Relaxed structures from a DFT study of CHNH adsorbed on Al/Sc-terminated Al3Sc(111)

They can include metastable forms and reference structures, such as a clean host or a free molecule. Learned potentials proposed many of the starting structures, and made any amorphous part.

A slab (Al48CH2NSc16), relaxed in rev-vdW-DF2 with the first 32 atoms held:
68
Lattice="11.5808 0 0 -5.7904 10.0292 0 0 0 22.5" pbc="T T F"
Sc 0 0 6
Al 2.895 0 6
Sc 5.79 0 6
Al 8.686 0 6
Al -1.448 2.507 6
Al 1.448 2.507 6
Al 4.343 2.507 6
Al 7.238 2.507 6
Sc -2.895 5.015 6
Al 0 5.015 6
Sc 2.895 5.015 6
Al 5.79 5.015 6
Al -4.343 7.522 6
Al -1.448 7.522 6
Al 1.448 7.522 6
Al 4.343 7.522 6
Al 1.448 0.836 8.364
Al 4.343 0.836 8.364
Al 7.238 0.836 8.364
Al 10.133 0.836 8.364
Sc 0 3.343 8.364
Al 2.895 3.343 8.364
Sc 5.79 3.343 8.364
Al 8.686 3.343 8.364
Al -1.448 5.85 8.364
Al 1.448 5.85 8.364
Al 4.343 5.85 8.364
Al 7.238 5.85 8.364
Sc -2.895 8.358 8.364
Al 0 8.358 8.364
Sc 2.895 8.358 8.364
Al 5.79 8.358 8.364
Sc 2.894 1.683 10.712
Sc 8.688 1.694 10.706
Al -2.925 6.69 10.725
Al 2.908 6.691 10.721
Sc 5.778 6.693 10.746
Al 0.004 1.723 10.762
Al 5.79 1.687 10.775
Al -1.427 4.176 10.757
Al 1.421 4.172 10.757
Al 4.37 4.155 10.752
Al 7.196 4.157 10.761
Sc 0.001 6.707 10.789
Al -4.328 9.186 10.757
Al -1.493 9.184 10.78
Al 1.484 9.183 10.793
Al 4.317 9.194 10.757
Sc 0.006 0.02 13.037
Sc 2.91 5.004 13.032
Sc 8.656 4.99 13.043
Sc -0.001 9.979 13.107
Al 2.857 0.056 13.209
Al 8.742 0.058 13.162
Al 1.431 2.527 13.25
Al 4.367 2.521 13.24
Al 7.214 2.509 13.247
Al 0.002 4.962 13.193
Al -1.632 7.495 13.167
Al 1.568 7.503 13.227
Al 4.317 7.55 13.238
Al 7.221 7.54 13.228
Al -1.419 2.533 13.254
Al 5.783 4.979 13.254
C -0.747 8.325 14.723
N 0.624 8.364 14.694
H 1.115 8.661 15.546
H -1.24 8.59 15.668

A slab (Al48CH2NSc16), relaxed in rev-vdW-DF2 with the first 32 atoms held:
68
Lattice="11.5808 0 0 -5.7904 10.0292 0 0 0 22.5" pbc="T T F"
Sc 0 0 6
Al 2.895 0 6
Sc 5.79 0 6
Al 8.686 0 6
Al -1.448 2.507 6
Al 1.448 2.507 6
Al 4.343 2.507 6
Al 7.238 2.507 6
Sc -2.895 5.015 6
Al 0 5.015 6
Sc 2.895 5.015 6
Al 5.79 5.015 6
Al -4.343 7.522 6
Al -1.448 7.522 6
Al 1.448 7.522 6
Al 4.343 7.522 6
Al 1.448 0.836 8.364
Al 4.343 0.836 8.364
Al 7.238 0.836 8.364
Al 10.133 0.836 8.364
Sc 0 3.343 8.364
Al 2.895 3.343 8.364
Sc 5.79 3.343 8.364
Al 8.686 3.343 8.364
Al -1.448 5.85 8.364
Al 1.448 5.85 8.364
Al 4.343 5.85 8.364
Al 7.238 5.85 8.364
Sc -2.895 8.358 8.364
Al 0 8.358 8.364
Sc 2.895 8.358 8.364
Al 5.79 8.358 8.364
Al 0.006 1.681 10.75
Sc 2.9 1.681 10.725
Al -1.432 4.181 10.742
Al -2.89 6.714 10.748
Sc -0.009 6.694 10.72
Al 2.868 6.69 10.739
Sc 5.79 6.685 10.742
Al 1.429 9.18 10.723
Al 5.795 1.709 10.767
Sc 8.69 1.663 10.758
Al 1.399 4.152 10.773
Al 4.364 4.167 10.757
Al 7.21 4.162 10.776
Al -4.338 9.194 10.756
Al -1.504 9.18 10.769
Al 4.28 9.159 10.822
Sc 5.774 0.006 13.036
Sc 2.887 4.989 13.045
Sc 11.557 0.006 13.084
Al -1.366 2.643 13.121
Sc -2.88 5.042 13.053
Al 8.578 0.041 13.249
Al 5.797 4.962 13.231
Al 4.361 7.38 13.186
Al 1.464 7.548 13.175
Al -4.234 7.569 13.163
Al 1.441 2.525 13.257
Al 4.363 2.524 13.272
Al 7.228 2.526 13.272
Al 0.008 5.033 13.261
Al -1.445 7.539 13.257
Al -2.893 10.021 13.251
C 4.751 8.597 14.694
N 4.087 9.81 14.669
H 9.92 0.364 15.512
H 5.257 8.325 15.631

A slab (Al48CH2NSc16), relaxed in rev-vdW-DF2 with the first 32 atoms held:
68
Lattice="11.5808 0 0 -5.7904 10.0292 0 0 0 22.5" pbc="T T F"
Sc 0 0 6
Al 2.895 0 6
Sc 5.79 0 6
Al 8.686 0 6
Al -1.448 2.507 6
Al 1.448 2.507 6
Al 4.343 2.507 6
Al 7.238 2.507 6
Sc -2.895 5.015 6
Al 0 5.015 6
Sc 2.895 5.015 6
Al 5.79 5.015 6
Al -4.343 7.522 6
Al -1.448 7.522 6
Al 1.448 7.522 6
Al 4.343 7.522 6
Al 1.448 0.836 8.364
Al 4.343 0.836 8.364
Al 7.238 0.836 8.364
Al 10.133 0.836 8.364
Sc 0 3.343 8.364
Al 2.895 3.343 8.364
Sc 5.79 3.343 8.364
Al 8.686 3.343 8.364
Al -1.448 5.85 8.364
Al 1.448 5.85 8.364
Al 4.343 5.85 8.364
Al 7.238 5.85 8.364
Sc -2.895 8.358 8.364
Al 0 8.358 8.364
Sc 2.895 8.358 8.364
Al 5.79 8.358 8.364
Al -0.015 1.674 10.734
Sc 2.902 1.667 10.706
Al 5.799 1.675 10.723
Sc 8.669 1.664 10.729
Al 1.439 4.19 10.732
Sc -0.002 6.705 10.721
Sc 5.793 6.693 10.7
Al -1.442 9.185 10.717
Al -1.433 4.171 10.792
Al 4.359 4.152 10.815
Al 7.194 4.167 10.765
Al -2.903 6.74 10.768
Al 2.899 6.687 10.825
Al -4.31 9.195 10.812
Al 1.501 9.158 10.76
Al 4.334 9.183 10.81
Sc 8.62 5.056 13.045
Sc 0.034 10.005 13.007
Sc 0.054 0.106 13.127
Al 1.056 2.721 13.061
Al 4.478 2.471 13.248
Sc 2.82 4.835 13.176
Al 5.75 5.023 13.202
Al -4.359 7.581 13.239
Al -2.802 9.994 13.246
Al 7.203 2.518 13.258
Al 9.989 2.559 13.281
Al -0.139 5.127 13.272
Al 1.485 7.512 13.272
Al 4.328 7.52 13.289
Al -1.488 7.561 13.274
Al 2.91 9.988 13.265
N 1.947 1.338 14.291
C 2.701 2.699 14.287
H 1.651 1.14 15.257
H 2.715 3.094 15.32

A slab (Al48CH2NSc16), relaxed in rev-vdW-DF2 with the first 32 atoms held:
68
Lattice="11.5808 0 0 -5.7904 10.0292 0 0 0 22.5" pbc="T T F"
Sc 0 0 6
Al 2.895 0 6
Sc 5.79 0 6
Al 8.686 0 6
Al -1.448 2.507 6
Al 1.448 2.507 6
Al 4.343 2.507 6
Al 7.238 2.507 6
Sc -2.895 5.015 6
Al 0 5.015 6
Sc 2.895 5.015 6
Al 5.79 5.015 6
Al -4.343 7.522 6
Al -1.448 7.522 6
Al 1.448 7.522 6
Al 4.343 7.522 6
Al 1.448 0.836 8.364
Al 4.343 0.836 8.364
Al 7.238 0.836 8.364
Al 10.133 0.836 8.364
Sc 0 3.343 8.364
Al 2.895 3.343 8.364
Sc 5.79 3.343 8.364
Al 8.686 3.343 8.364
Al -1.448 5.85 8.364
Al 1.448 5.85 8.364
Al 4.343 5.85 8.364
Al 7.238 5.85 8.364
Sc -2.895 8.358 8.364
Al 0 8.358 8.364
Sc 2.895 8.358 8.364
Al 5.79 8.358 8.364
Sc 2.892 1.662 10.724
Sc 8.681 1.678 10.729
Sc -0.002 6.7 10.698
Sc 5.789 6.702 10.701
Al -0.017 1.702 10.754
Al 5.8 1.696 10.75
Al -1.426 4.171 10.764
Al 1.433 4.164 10.819
Al 4.348 4.168 10.814
Al 7.201 4.168 10.774
Al -2.897 6.734 10.764
Al 2.892 6.693 10.799
Al -4.327 9.181 10.756
Al -1.47 9.178 10.758
Al 1.475 9.181 10.766
Al 4.304 9.178 10.774
Sc -2.899 5.025 13.048
Sc 5.791 0.003 13.057
Sc 11.575 0.004 13.053
Al -1.428 2.528 13.245
Al 1.373 2.491 13.202
Al 4.417 2.499 13.186
Al 7.222 2.523 13.249
Al -0.07 5.029 13.15
Al 5.842 5.028 13.159
Al 1.468 7.567 13.216
Al 4.327 7.558 13.229
Al -2.904 9.974 13.167
Sc 2.892 4.964 13.279
Al -4.333 7.549 13.26
Al -1.46 7.539 13.257
Al 2.89 10.014 13.267
C 2.89 3.149 14.694
H 2.909 2.26 15.349
N 2.896 4.376 15.26
H 2.924 4.457 16.277
